Relaxed crystal structures

SnSi3Te4 (R3m), relaxed in r2SCAN+rVV10:
{"group": "R3m", "cell": {"a": 8.357, "c": 10.91}, "sites": [["Sn", "3a", 0, 0, 0], ["Si", "9b", 0.1656, 0.8344, 0.3149], ["Te", "3a", 0, 0, 0.5199], ["Te", "9b", 0.1716, 0.8284, 0.8539]]}

PbSi3Te4 (R3m), relaxed in r2SCAN+rVV10:
{"group": "R3m", "cell": {"a": 8.426, "c": 11.296}, "sites": [["Pb", "3a", 0, 0, 0], ["Si", "9b", 0.1644, 0.8356, 0.312], ["Te", "3a", 0, 0, 0.5228], ["Te", "9b", 0.1741, 0.8259, 0.8568]]}

PbGe3Te4 (R3m), relaxed in r2SCAN+rVV10:
{"group": "R3m", "cell": {"a": 8.559, "c": 11.375}, "sites": [["Pb", "3a", 0, 0, 0], ["Ge", "9b", 0.1655, 0.8345, 0.31], ["Te", "3a", 0, 0, 0.5187], ["Te", "9b", 0.1713, 0.8287, 0.8518]]}
